Relaxed structures from a DFT study of Al(CH3CH(CH3)O)Cl2 adsorbed on Al-terminated γ-TiAl(110)

They can include metastable forms and reference structures, such as a clean host or a free molecule. Learned potentials proposed many of the starting structures, and made any amorphous part.

A slab (Al49C3Cl2H7OTi36), relaxed in rev-vdW-DF2 with the first 48 atoms held:
98
Lattice="12.1905 0 0 -4.0635 11.2331 0 0 0 27.5" pbc="T T F"
Al 0 1.404 6
Al 4.064 1.404 6
Al 8.127 1.404 6
Al 0 4.212 6
Al 4.064 4.212 6
Al 8.127 4.212 6
Al 0 7.021 6
Al 4.064 7.021 6
Al 8.127 7.021 6
Al 0 9.829 6
Al 4.064 9.829 6
Al 8.127 9.829 6
Ti 2.032 0 7.404
Ti 6.095 0 7.404
Ti 10.159 0 7.404
Ti 2.032 2.808 7.404
Ti 6.095 2.808 7.404
Ti 10.159 2.808 7.404
Ti -2.032 5.617 7.404
Ti 2.032 5.617 7.404
Ti 6.095 5.617 7.404
Ti -2.032 8.425 7.404
Ti 2.032 8.425 7.404
Ti 6.095 8.425 7.404
Al 0 1.404 8.808
Al 4.064 1.404 8.808
Al 8.127 1.404 8.808
Al 0 4.212 8.808
Al 4.064 4.212 8.808
Al 8.127 4.212 8.808
Al 0 7.021 8.808
Al 4.064 7.021 8.808
Al 8.127 7.021 8.808
Al 0 9.829 8.808
Al 4.064 9.829 8.808
Al 8.127 9.829 8.808
Ti 2.032 0 10.212
Ti 6.095 0 10.212
Ti 10.159 0 10.212
Ti 2.032 2.808 10.212
Ti 6.095 2.808 10.212
Ti 10.159 2.808 10.212
Ti -2.032 5.617 10.212
Ti 2.032 5.617 10.212
Ti 6.095 5.617 10.212
Ti -2.032 8.425 10.212
Ti 2.032 8.425 10.212
Ti 6.095 8.425 10.212
Al 0 1.397 11.64
Al 4.067 1.402 11.63
Al 8.125 1.402 11.629
Al -0.002 4.21 11.631
Al 4.066 4.215 11.631
Al 8.128 4.211 11.633
Al 0.003 7.026 11.635
Al 4.06 7.026 11.631
Al 8.127 7.023 11.632
Al 0.009 9.822 11.645
Al 8.127 9.84 11.641
Al 4.053 9.822 11.657
Ti 2.029 2.812 13.037
Ti 6.09 2.805 13.035
Ti 10.167 2.806 13.04
Ti 2.025 5.614 13.023
Ti 6.107 5.619 13.047
Ti 10.153 5.617 13.044
Ti -2.046 8.435 13.047
Ti 6.112 8.435 13.048
Ti 2.028 8.421 13.131
Ti -1.995 11.229 13.069
Ti 2.025 11.22 13.057
Ti 6.059 11.229 13.08
Al 8.123 1.432 14.339
Al -0.031 7.003 14.346
Al 4.088 6.991 14.328
Al 0.005 1.399 14.363
Al 4.065 1.426 14.357
Al -0.002 4.212 14.362
Al 4.066 4.22 14.354
Al 8.129 4.211 14.356
Al 8.13 7.026 14.372
Al 8.134 9.841 14.383
Al -0.052 9.84 14.519
Al 4.149 9.858 14.564
Al 2.089 8.527 15.885
O 3.523 9.615 16.315
Cl 0.356 9.767 16.884
H 6.114 9.591 17.129
H 8.946 0.626 17.154
Cl 2.265 6.897 17.323
H 7.214 0.669 17.615
H 5.259 8.134 17.717
C 4.039 9.924 17.654
C 8.185 0.197 17.826
C 5.369 9.219 17.851
H 3.295 9.51 18.354
H 8.473 0.442 18.859
H 5.75 9.408 18.866

A slab (Al49C3Cl2H7OTi36), relaxed in rev-vdW-DF2 with the first 48 atoms held:
98
Lattice="12.1905 0 0 -4.0635 11.2331 0 0 0 27.5" pbc="T T F"
Al 0 1.404 6
Al 4.064 1.404 6
Al 8.127 1.404 6
Al 0 4.212 6
Al 4.064 4.212 6
Al 8.127 4.212 6
Al 0 7.021 6
Al 4.064 7.021 6
Al 8.127 7.021 6
Al 0 9.829 6
Al 4.064 9.829 6
Al 8.127 9.829 6
Ti 2.032 0 7.404
Ti 6.095 0 7.404
Ti 10.159 0 7.404
Ti 2.032 2.808 7.404
Ti 6.095 2.808 7.404
Ti 10.159 2.808 7.404
Ti -2.032 5.617 7.404
Ti 2.032 5.617 7.404
Ti 6.095 5.617 7.404
Ti -2.032 8.425 7.404
Ti 2.032 8.425 7.404
Ti 6.095 8.425 7.404
Al 0 1.404 8.808
Al 4.064 1.404 8.808
Al 8.127 1.404 8.808
Al 0 4.212 8.808
Al 4.064 4.212 8.808
Al 8.127 4.212 8.808
Al 0 7.021 8.808
Al 4.064 7.021 8.808
Al 8.127 7.021 8.808
Al 0 9.829 8.808
Al 4.064 9.829 8.808
Al 8.127 9.829 8.808
Ti 2.032 0 10.212
Ti 6.095 0 10.212
Ti 10.159 0 10.212
Ti 2.032 2.808 10.212
Ti 6.095 2.808 10.212
Ti 10.159 2.808 10.212
Ti -2.032 5.617 10.212
Ti 2.032 5.617 10.212
Ti 6.095 5.617 10.212
Ti -2.032 8.425 10.212
Ti 2.032 8.425 10.212
Ti 6.095 8.425 10.212
Al -0.004 1.402 11.631
Al 4.066 1.405 11.632
Al 8.127 1.404 11.632
Al 0.003 4.218 11.631
Al 4.06 4.217 11.636
Al 8.127 4.215 11.632
Al 4.054 7.013 11.646
Al 8.128 7.031 11.641
Al 0.002 9.827 11.627
Al 4.061 9.827 11.631
Al 8.128 9.823 11.64
Al 0.009 7.013 11.656
Ti 2.024 0.006 13.036
Ti 2.033 2.806 13.023
Ti 6.104 2.81 13.044
Ti 10.15 2.811 13.046
Ti 6.109 5.627 13.046
Ti 10.142 5.627 13.049
Ti 2.035 11.229 13.035
Ti 6.099 11.231 13.04
Ti 2.035 5.612 13.132
Ti -1.993 8.421 13.078
Ti 2.034 8.412 13.057
Ti 6.063 8.421 13.07
Al -0.027 4.185 14.329
Al 4.093 4.193 14.346
Al 0.001 9.86 14.34
Al -0.004 1.405 14.359
Al 4.067 1.41 14.356
Al 8.126 1.404 14.357
Al 8.125 4.218 14.371
Al 8.123 7.033 14.382
Al 4.061 9.848 14.355
Al 8.128 9.825 14.363
Al 4.116 7.03 14.518
Al -0.087 7.052 14.564
Al 1.972 5.72 15.885
O 0.541 6.812 16.314
Cl 3.707 6.957 16.884
H -2.05 6.873 17.126
H -0.751 9.099 17.157
Cl 1.786 4.091 17.323
H 0.984 9.088 17.611
H -1.244 5.387 17.711
C 0.034 7.137 17.652
C -1.319 6.475 17.848
C 0 8.646 17.826
H 0.764 6.7 18.353
H -1.693 6.674 18.863
H -0.277 8.899 18.86

A slab (Al49C3Cl2H7OTi36), relaxed in rev-vdW-DF2 with the first 48 atoms held:
98
Lattice="12.1905 0 0 -4.0635 11.2331 0 0 0 27.5" pbc="T T F"
Al 0 1.404 6
Al 4.064 1.404 6
Al 8.127 1.404 6
Al 0 4.212 6
Al 4.064 4.212 6
Al 8.127 4.212 6
Al 0 7.021 6
Al 4.064 7.021 6
Al 8.127 7.021 6
Al 0 9.829 6
Al 4.064 9.829 6
Al 8.127 9.829 6
Ti 2.032 0 7.404
Ti 6.095 0 7.404
Ti 10.159 0 7.404
Ti 2.032 2.808 7.404
Ti 6.095 2.808 7.404
Ti 10.159 2.808 7.404
Ti -2.032 5.617 7.404
Ti 2.032 5.617 7.404
Ti 6.095 5.617 7.404
Ti -2.032 8.425 7.404
Ti 2.032 8.425 7.404
Ti 6.095 8.425 7.404
Al 0 1.404 8.808
Al 4.064 1.404 8.808
Al 8.127 1.404 8.808
Al 0 4.212 8.808
Al 4.064 4.212 8.808
Al 8.127 4.212 8.808
Al 0 7.021 8.808
Al 4.064 7.021 8.808
Al 8.127 7.021 8.808
Al 0 9.829 8.808
Al 4.064 9.829 8.808
Al 8.127 9.829 8.808
Ti 2.032 0 10.212
Ti 6.095 0 10.212
Ti 10.159 0 10.212
Ti 2.032 2.808 10.212
Ti 6.095 2.808 10.212
Ti 10.159 2.808 10.212
Ti -2.032 5.617 10.212
Ti 2.032 5.617 10.212
Ti 6.095 5.617 10.212
Ti -2.032 8.425 10.212
Ti 2.032 8.425 10.212
Ti 6.095 8.425 10.212
Al 0.003 1.403 11.628
Al 4.062 1.403 11.633
Al 8.127 1.398 11.639
Al 0.002 4.215 11.631
Al 4.064 4.212 11.633
Al 8.125 4.21 11.63
Al -0.005 7.027 11.632
Al 4.064 7.022 11.631
Al 8.131 7.027 11.635
Al 4.064 9.839 11.64
Al 8.135 9.822 11.644
Al -0.011 9.822 11.656
Ti 2.027 2.806 13.037
Ti 6.105 2.808 13.04
Ti 10.156 2.813 13.035
Ti 2.041 5.62 13.048
Ti 6.093 5.616 13.044
Ti 10.151 5.614 13.021
Ti 2.053 8.432 13.046
Ti 6.082 8.432 13.045
Ti -2.041 8.423 13.14
Ti -2.044 11.223 13.057
Ti 2.003 11.231 13.079
Ti 6.128 11.23 13.064
Al 4.064 1.433 14.349
Al 0.018 6.992 14.33
Al -0.003 1.427 14.354
Al 8.134 1.401 14.362
Al -0.001 4.221 14.355
Al 4.066 4.213 14.356
Al 8.127 4.212 14.362
Al 4.069 7.024 14.371
Al 8.102 7.003 14.351
Al 4.071 9.839 14.385
Al 8.069 9.838 14.513
Al 0.074 9.854 14.522
Al -1.953 8.581 15.919
O -0.498 9.665 16.294
Cl 8.445 9.783 16.867
H 1.904 8.772 17.039
H 0.799 11.005 17.147
Cl -1.843 6.938 17.344
C 0.249 10.104 17.481
C 1.243 9.026 17.881
H 0.716 8.115 18.203
H 2.643 0.023 18.253
C -0.716 10.482 18.588
H 1.868 9.384 18.713
H -1.287 9.605 18.925
H -0.151 10.875 19.446

A slab (Al49C3Cl2H7OTi36), relaxed in rev-vdW-DF2 with the first 48 atoms held:
98
Lattice="12.1905 0 0 -4.0635 11.2331 0 0 0 27.5" pbc="T T F"
Al 0 1.404 6
Al 4.064 1.404 6
Al 8.127 1.404 6
Al 0 4.212 6
Al 4.064 4.212 6
Al 8.127 4.212 6
Al 0 7.021 6
Al 4.064 7.021 6
Al 8.127 7.021 6
Al 0 9.829 6
Al 4.064 9.829 6
Al 8.127 9.829 6
Ti 2.032 0 7.404
Ti 6.095 0 7.404
Ti 10.159 0 7.404
Ti 2.032 2.808 7.404
Ti 6.095 2.808 7.404
Ti 10.159 2.808 7.404
Ti -2.032 5.617 7.404
Ti 2.032 5.617 7.404
Ti 6.095 5.617 7.404
Ti -2.032 8.425 7.404
Ti 2.032 8.425 7.404
Ti 6.095 8.425 7.404
Al 0 1.404 8.808
Al 4.064 1.404 8.808
Al 8.127 1.404 8.808
Al 0 4.212 8.808
Al 4.064 4.212 8.808
Al 8.127 4.212 8.808
Al 0 7.021 8.808
Al 4.064 7.021 8.808
Al 8.127 7.021 8.808
Al 0 9.829 8.808
Al 4.064 9.829 8.808
Al 8.127 9.829 8.808
Ti 2.032 0 10.212
Ti 6.095 0 10.212
Ti 10.159 0 10.212
Ti 2.032 2.808 10.212
Ti 6.095 2.808 10.212
Ti 10.159 2.808 10.212
Ti -2.032 5.617 10.212
Ti 2.032 5.617 10.212
Ti 6.095 5.617 10.212
Ti -2.032 8.425 10.212
Ti 2.032 8.425 10.212
Ti 6.095 8.425 10.212
Al -0.001 1.405 11.633
Al 4.061 1.402 11.631
Al 8.129 1.406 11.631
Al 0.002 4.214 11.628
Al 4.06 4.214 11.629
Al 8.127 4.219 11.64
Al 4.055 7.028 11.645
Al 8.127 7.01 11.641
Al 0.003 9.824 11.631
Al 4.061 9.823 11.635
Al 8.127 9.826 11.632
Al 0.01 7.028 11.656
Ti 6.102 0.002 13.023
Ti 10.164 -0.001 13.044
Ti 2.037 2.811 13.034
Ti 6.098 2.804 13.037
Ti 10.15 2.809 13.039
Ti -2.049 8.414 13.048
Ti 6.11 8.414 13.047
Ti -2.043 11.23 13.047
Ti -1.996 5.62 13.079
Ti 2.039 5.629 13.057
Ti 6.058 5.62 13.068
Ti 2.036 8.429 13.131
Al 0.004 4.184 14.338
Al 4.095 9.846 14.347
Al -0.025 9.858 14.328
Al -0.002 1.405 14.356
Al 4.062 1.396 14.354
Al 8.129 1.404 14.362
Al 4.062 4.19 14.356
Al 8.122 4.217 14.362
Al 8.12 7.008 14.382
Al 8.124 9.824 14.372
Al 4.116 7.009 14.519
Al -0.086 6.991 14.562
Al 1.974 8.32 15.884
O 0.54 7.231 16.313
Cl 3.706 7.079 16.884
H -0.814 4.981 17.146
H -2.052 7.244 17.119
Cl 1.795 9.949 17.322
H 0.918 4.943 17.609
C 0.022 6.919 17.65
H -1.205 8.704 17.711
C -0.055 5.411 17.82
C -1.312 7.618 17.844
H 0.763 7.334 18.352
H -0.343 5.164 18.852
H -1.694 7.427 18.858

A slab (Al49C3Cl2H7OTi36), relaxed in rev-vdW-DF2 with the first 48 atoms held:
98
Lattice="12.1905 0 0 -4.0635 11.2331 0 0 0 27.5" pbc="T T F"
Al 0 1.404 6
Al 4.064 1.404 6
Al 8.127 1.404 6
Al 0 4.212 6
Al 4.064 4.212 6
Al 8.127 4.212 6
Al 0 7.021 6
Al 4.064 7.021 6
Al 8.127 7.021 6
Al 0 9.829 6
Al 4.064 9.829 6
Al 8.127 9.829 6
Ti 2.032 0 7.404
Ti 6.095 0 7.404
Ti 10.159 0 7.404
Ti 2.032 2.808 7.404
Ti 6.095 2.808 7.404
Ti 10.159 2.808 7.404
Ti -2.032 5.617 7.404
Ti 2.032 5.617 7.404
Ti 6.095 5.617 7.404
Ti -2.032 8.425 7.404
Ti 2.032 8.425 7.404
Ti 6.095 8.425 7.404
Al 0 1.404 8.808
Al 4.064 1.404 8.808
Al 8.127 1.404 8.808
Al 0 4.212 8.808
Al 4.064 4.212 8.808
Al 8.127 4.212 8.808
Al 0 7.021 8.808
Al 4.064 7.021 8.808
Al 8.127 7.021 8.808
Al 0 9.829 8.808
Al 4.064 9.829 8.808
Al 8.127 9.829 8.808
Ti 2.032 0 10.212
Ti 6.095 0 10.212
Ti 10.159 0 10.212
Ti 2.032 2.808 10.212
Ti 6.095 2.808 10.212
Ti 10.159 2.808 10.212
Ti -2.032 5.617 10.212
Ti 2.032 5.617 10.212
Ti 6.095 5.617 10.212
Ti -2.032 8.425 10.212
Ti 2.032 8.425 10.212
Ti 6.095 8.425 10.212
Al 0 1.413 11.639
Al 4.073 1.398 11.644
Al 0.001 4.207 11.638
Al 4.067 4.211 11.629
Al 8.124 4.211 11.631
Al -0.002 7.019 11.63
Al 4.066 7.024 11.63
Al 8.127 7.02 11.634
Al 0.005 9.835 11.633
Al 4.06 9.837 11.635
Al 8.125 9.83 11.632
Al 8.116 1.397 11.658
Ti 2.019 0.006 13.04
Ti -2.022 5.615 13.04
Ti 2.03 5.622 13.033
Ti 6.088 5.614 13.036
Ti -2.034 8.424 13.044
Ti 2.026 8.426 13.022
Ti 6.102 8.429 13.05
Ti 6.091 0.004 13.138
Ti 10.173 0.011 13.056
Ti 2.066 2.805 13.06
Ti 6.086 2.795 13.065
Ti 10.126 2.805 13.076
Al 8.124 4.243 14.341
Al -0.025 9.813 14.344
Al 4.085 9.804 14.341
Al 0.016 1.414 14.376
Al 0.009 4.208 14.359
Al 4.06 4.233 14.356
Al 0.001 7.021 14.361
Al 4.062 7.029 14.354
Al 8.129 7.02 14.355
Al 8.132 9.833 14.371
Al 3.996 1.412 14.51
Al 8.209 1.437 14.567
Al 6.166 0.158 15.895
O 7.589 1.274 16.344
H 10.136 2.079 16.691
Cl 4.349 1.289 16.87
H 9.076 3.362 17.334
Cl 2.346 9.719 17.282
C 9.452 2.342 17.512
C 8.307 1.353 17.629
H 8.704 0.34 17.823
H 10.029 2.347 18.448
H 6.87 2.715 18.499
C 7.331 1.742 18.725
H 6.538 0.993 18.846
H 7.869 1.823 19.681
